Relaxed structures: Pnma Ir2Si(010) on Pca21 HfO2(100)

2 cells of Ir2Si(010) on 3 of HfO2(100), with [100] along [001]; the film is strained by −1.6% and −4.3% in the plane and +3.1% along its normal. The learned potential PET-MAD placed the film on the substrate, for up to three pairs of terminations. DFT then relaxed up to 6 Å on each side of the interface, with the rest of the substrate held and the rest of the film rigid, and the same atoms of each slab alone.

The interface (42 Hf, 48 Ir, 84 O and 24 Si atoms), relaxed in r2SCAN+rVV10:
198
Lattice="0 5.0371 0 -15.0441 0 0 0 0 43.2" pbc="T T F"
O -15.03 3.817 6.567
O -10.015 3.817 6.567
O -5 3.817 6.567
O -12.581 1.127 6.753
O -7.566 1.127 6.753
O -2.552 1.127 6.753
Hf -13.841 2.534 7.501
Hf -8.826 2.534 7.501
Hf -3.812 2.534 7.501
Hf -11.252 4.989 7.683
Hf -6.237 4.989 7.683
Hf -1.223 4.989 7.683
O -12.324 3.434 8.37
O -7.309 3.434 8.37
O -2.295 3.434 8.37
O -14.961 1.286 8.618
O -9.947 1.286 8.618
O -4.932 1.286 8.618
O -14.935 3.794 9.157
O -9.92 3.794 9.157
O -4.905 3.794 9.157
O -12.306 0.844 9.495
O -7.291 0.844 9.495
O -2.277 0.844 9.495
Hf -11.226 2.518 10.092
Hf -6.211 2.518 10.092
Hf -1.196 2.518 10.092
Hf -13.865 5.009 10.417
Hf -8.851 5.009 10.417
Hf -3.836 5.009 10.417
O -12.864 3.27 10.988
O -7.85 3.27 10.988
O -2.835 3.27 10.988
O -10.213 1.26 11.409
O -5.198 1.26 11.409
O -0.183 1.26 11.409
O -10.221 3.772 11.716
O -5.206 3.772 11.716
O -0.191 3.772 11.716
O -12.898 0.694 12.203
O -7.884 0.694 12.203
O -2.869 0.694 12.203
Hf -13.879 2.522 12.722
Hf -8.864 2.522 12.722
Hf -3.85 2.522 12.722
Hf -11.194 0.003 13.063
Hf -6.18 0.003 13.063
Hf -1.165 0.003 13.063
O -12.175 3.213 13.581
O -7.16 3.213 13.581
O -2.146 3.213 13.581
O -14.841 1.261 14.118
O -9.826 1.261 14.118
O -4.812 1.261 14.118
O -14.841 3.779 14.277
O -9.826 3.779 14.277
O -4.812 3.779 14.277
O -12.175 0.694 14.815
O -7.16 0.694 14.815
O -2.146 0.694 14.815
Hf -11.194 2.522 15.333
Hf -6.18 2.522 15.333
Hf -1.165 2.522 15.333
Hf -13.879 0.003 15.674
Hf -8.864 0.003 15.674
Hf -3.85 0.003 15.674
O -12.898 3.213 16.192
O -7.884 3.213 16.192
O -2.869 3.213 16.192
O -10.232 1.261 16.73
O -5.218 1.261 16.73
O -0.203 1.261 16.73
O -10.232 3.779 16.889
O -5.218 3.779 16.889
O -0.203 3.779 16.889
O -12.898 0.694 17.426
O -7.884 0.694 17.426
O -2.869 0.694 17.426
Hf -13.879 2.522 17.944
Hf -8.864 2.522 17.944
Hf -3.85 2.522 17.944
Hf -11.194 0.003 18.285
Hf -6.18 0.003 18.285
Hf -1.165 0.003 18.285
O -12.175 3.213 18.803
O -7.16 3.213 18.803
O -2.146 3.213 18.803
O -9.827 1.248 19.298
O -4.812 1.247 19.296
O -14.851 1.258 19.294
O -14.845 3.788 19.572
O -9.845 3.775 19.582
O -4.82 3.77 19.555
O -12.201 0.739 20.021
O -7.167 0.712 20.048
O -2.152 0.724 20.055
Hf -11.195 2.489 20.581
Hf -6.191 2.507 20.589
Hf -1.16 2.517 20.564
Hf -13.867 0.021 20.922
Hf -8.827 5.014 20.93
Hf -3.836 5.027 20.888
O -12.805 3.322 21.482
O -7.832 3.252 21.48
O -2.789 3.266 21.471
O -5.126 1.269 21.838
O -0.131 1.321 21.846
O -10.133 1.266 21.852
O -5.134 3.817 22.263
O -0.126 3.869 22.341
O -10.166 3.809 22.361
O -12.764 0.86 22.62
O -7.802 0.802 22.693
O -2.875 0.706 22.755
Hf -13.859 2.49 23.178
Hf -3.741 2.503 23.223
Hf -8.869 2.41 23.263
Hf -6.124 0.046 23.513
Hf -11.271 5.017 23.577
Hf -1.268 5.021 23.659
O -2.109 3.193 24.13
O -7.465 3.628 24.083
O -5.369 1.793 24.22
O -12.61 3.641 24.238
O -14.917 1.267 24.346
O -10.436 1.671 24.306
Si -7.439 3.698 25.809
Si -5.044 1.739 25.913
Ir -2.843 2.423 26.063
Ir -10.111 2.221 26.295
Ir -12.271 4.225 26.296
Ir -5.205 4.404 26.261
Ir -9.485 4.734 26.347
Ir -7.392 1.395 26.446
Ir -14.895 1.726 26.378
Si -14.878 4.029 26.431
Ir -1.995 4.944 26.362
Si -12.424 1.511 26.49
Si -3.524 3.48 28.117
Ir -3.687 0.812 28.302
Ir -5.769 2.586 28.348
Ir -8.558 3.159 28.338
Si -11.001 3.378 28.275
Ir -13.989 0.055 28.39
Si -8.755 0.807 28.377
Si -1.226 0.925 28.355
Ir -13.289 2.589 28.418
Ir -6.46 0.047 28.527
Ir -11.237 0.672 28.468
Ir -1.044 3.253 28.459
Si -12.525 1.479 30.44
Si -5.019 1.473 30.362
Ir -10.246 2.31 30.404
Ir -2.766 2.342 30.394
Si -14.813 4.011 30.428
Si -7.267 3.958 30.442
Ir -4.802 4.157 30.431
Ir -9.537 4.809 30.41
Ir -2.054 4.869 30.396
Ir -14.979 1.632 30.457
Ir -7.462 1.635 30.481
Ir -12.355 4.147 30.467
Ir -14.007 0.035 32.486
Ir -6.485 0.035 32.486
Ir -11.223 0.736 32.461
Ir -3.701 0.736 32.461
Si -8.751 0.883 32.464
Si -1.229 0.883 32.464
Ir -13.309 2.554 32.49
Ir -5.787 2.554 32.49
Ir -8.573 3.255 32.458
Ir -1.051 3.255 32.458
Si -11.043 3.402 32.466
Si -3.521 3.402 32.466
Ir -15.018 1.622 34.476
Ir -7.495 1.622 34.476
Ir -10.228 2.328 34.502
Ir -2.706 2.328 34.502
Ir -12.299 4.14 34.477
Ir -4.777 4.14 34.477
Ir -9.566 4.847 34.5
Ir -2.044 4.847 34.5
Si -12.505 1.47 34.554
Si -4.983 1.47 34.554
Si -14.812 3.989 34.556
Si -7.29 3.989 34.556
Ir -14.012 0.002 36.523
Ir -6.49 0.002 36.523
Ir -11.186 0.737 36.517
Ir -3.664 0.737 36.517
Ir -13.3 2.521 36.521
Ir -5.778 2.521 36.521
Ir -8.607 3.251 36.518
Ir -1.085 3.251 36.518
Si -8.694 0.858 36.609
Si -1.172 0.858 36.609
Si -11.098 3.382 36.606
Si -3.576 3.382 36.606

The strained slab of Pnma Ir2Si(010) alone (48 Ir and 24 Si atoms), relaxed in r2SCAN+rVV10:
72
Lattice="0 5.0371 0 -15.0441 0 0 0 0 24" pbc="T T F"
Si -12.41 1.542 6.805
Si -4.888 1.542 6.805
Si -14.859 4.06 6.806
Si -7.337 4.06 6.806
Ir -14.906 1.683 6.946
Ir -7.384 1.683 6.946
Ir -10.23 2.414 6.913
Ir -2.708 2.414 6.913
Ir -12.364 4.202 6.945
Ir -4.841 4.202 6.945
Ir -9.517 4.933 6.914
Ir -1.995 4.933 6.914
Ir -13.979 0.054 8.935
Ir -6.457 0.054 8.935
Si -8.737 0.911 8.898
Si -1.215 0.911 8.897
Ir -13.29 2.573 8.934
Ir -5.768 2.573 8.934
Si -11.009 3.429 8.897
Si -3.487 3.43 8.897
Ir -11.218 0.743 8.973
Ir -3.696 0.743 8.973
Ir -8.529 3.262 8.973
Ir -1.007 3.262 8.973
Si -12.51 1.485 10.969
Si -4.988 1.485 10.969
Ir -14.949 1.645 10.997
Ir -7.427 1.645 10.997
Ir -10.235 2.333 10.96
Ir -2.713 2.333 10.96
Si -14.759 4.004 10.968
Si -7.237 4.004 10.968
Ir -12.319 4.162 10.998
Ir -4.797 4.162 10.998
Ir -9.513 4.851 10.959
Ir -1.991 4.851 10.959
Ir -13.982 0.043 13.035
Ir -6.461 0.043 13.035
Ir -11.199 0.743 13.009
Ir -3.676 0.743 13.009
Si -8.727 0.891 13.012
Si -1.205 0.891 13.012
Ir -13.285 2.561 13.039
Ir -5.763 2.561 13.039
Ir -8.549 3.263 13.007
Ir -1.027 3.263 13.007
Si -11.018 3.41 13.014
Si -3.497 3.41 13.014
Ir -14.993 1.63 15.025
Ir -7.471 1.63 15.025
Ir -12.275 4.148 15.025
Ir -4.753 4.148 15.025
Ir -9.542 4.855 15.048
Ir -2.02 4.855 15.048
Si -12.481 1.477 15.103
Si -4.959 1.477 15.103
Ir -10.204 2.336 15.05
Ir -2.682 2.336 15.05
Si -14.787 3.996 15.104
Si -7.265 3.996 15.104
Ir -13.988 0.01 17.072
Ir -6.466 0.01 17.072
Ir -11.162 0.744 17.066
Ir -3.64 0.744 17.066
Ir -13.276 2.528 17.07
Ir -5.754 2.528 17.07
Ir -8.583 3.258 17.067
Ir -1.061 3.258 17.067
Si -8.669 0.866 17.158
Si -1.147 0.866 17.158
Si -11.074 3.39 17.155
Si -3.552 3.39 17.155
